Relaxed structures: I4/mmm Ca2ZnN2(001) on F-43m BN(100)

1 cell of Ca2ZnN2(001) on 2 of BN(100), with [100] along [001]; the film is strained by +1.3% and +1.3% in the plane and −0.5% along its normal. The learned potential PET-MAD placed the film on the substrate, for up to three pairs of terminations. DFT then relaxed up to 6 Å on each side of the interface, with the rest of the substrate held and the rest of the film rigid, and the same atoms of each slab alone.

The interface (16 B, 8 Ca, 24 N and 4 Zn atoms), relaxed in r2SCAN+rVV10:
52
Lattice="2.5531 2.5531 0 -2.5531 2.5531 0 0 0 51.2" pbc="T T F"
B 2.55 2.555 6.733
N -0.001 1.27 7.117
N -0.001 3.839 7.114
B -1.276 1.277 8.022
B 1.276 1.277 8.021
N -1.264 2.553 8.929
N 1.264 2.553 8.929
B 0 0 9.835
B 0.001 2.554 9.836
N 0 1.276 10.725
N 0 3.83 10.725
B -1.276 1.276 11.628
B 1.276 1.276 11.628
N -1.277 2.553 12.531
N 1.277 2.553 12.531
B 0 0 13.433
B 0 2.553 13.433
N 0 1.276 14.336
N 0 3.83 14.336
B -1.276 1.276 15.239
B 1.276 1.276 15.239
N -1.277 2.553 16.141
N 1.277 2.553 16.141
B 0 2.552 17.05
B 0 5.105 17.043
N -0.001 1.262 17.941
N 0 3.841 17.941
B -1.277 3.828 18.856
B 1.276 3.828 18.857
N -1.229 2.552 19.745
N 1.227 2.551 19.745
B -0.001 2.55 20.51
Ca -0.001 5.102 21.644
N -0.002 2.547 21.974
Zn 0.004 2.547 23.782
N 0.007 2.546 25.587
Ca 0.006 5.099 25.792
Ca 0.007 2.546 27.956
N -2.546 2.545 28.161
Zn 0.007 5.098 29.987
N -2.546 2.546 31.812
Ca 0.007 2.546 32.017
Ca -2.546 2.546 34.192
N 0.007 2.545 34.397
Zn 0.007 2.545 36.223
N 0.007 2.546 38.048
Ca -2.546 2.546 38.252
Ca 0.007 2.546 40.406
N -2.543 2.543 40.604
Zn -2.542 2.549 42.423
N -2.542 2.553 44.25
Ca 0.013 2.553 44.476

The strained slab of I4/mmm Ca2ZnN2(001) alone (8 Ca, 8 N and 4 Zn atoms), relaxed in r2SCAN+rVV10:
20
Lattice="2.5531 2.5531 0 -2.5531 2.5531 0 0 0 35.84" pbc="T T F"
Ca -2.542 2.553 6.564
N 0.009 2.554 6.761
Zn 0.01 2.549 8.585
N 0.011 2.544 10.405
Ca -2.542 2.546 10.613
Ca 0.011 2.545 12.772
N -2.542 2.544 12.977
Zn -2.542 2.544 14.803
N -2.542 2.545 16.628
Ca 0.011 2.545 16.832
Ca -2.542 2.545 19.008
N 0.011 2.544 19.213
Zn 0.011 2.544 21.038
N 0.011 2.545 22.864
Ca -2.542 2.545 23.068
Ca 0.011 2.545 25.222
N -2.539 2.542 25.42
Zn -2.538 2.548 27.239
N -2.538 2.551 29.066
Ca 0.017 2.552 29.292
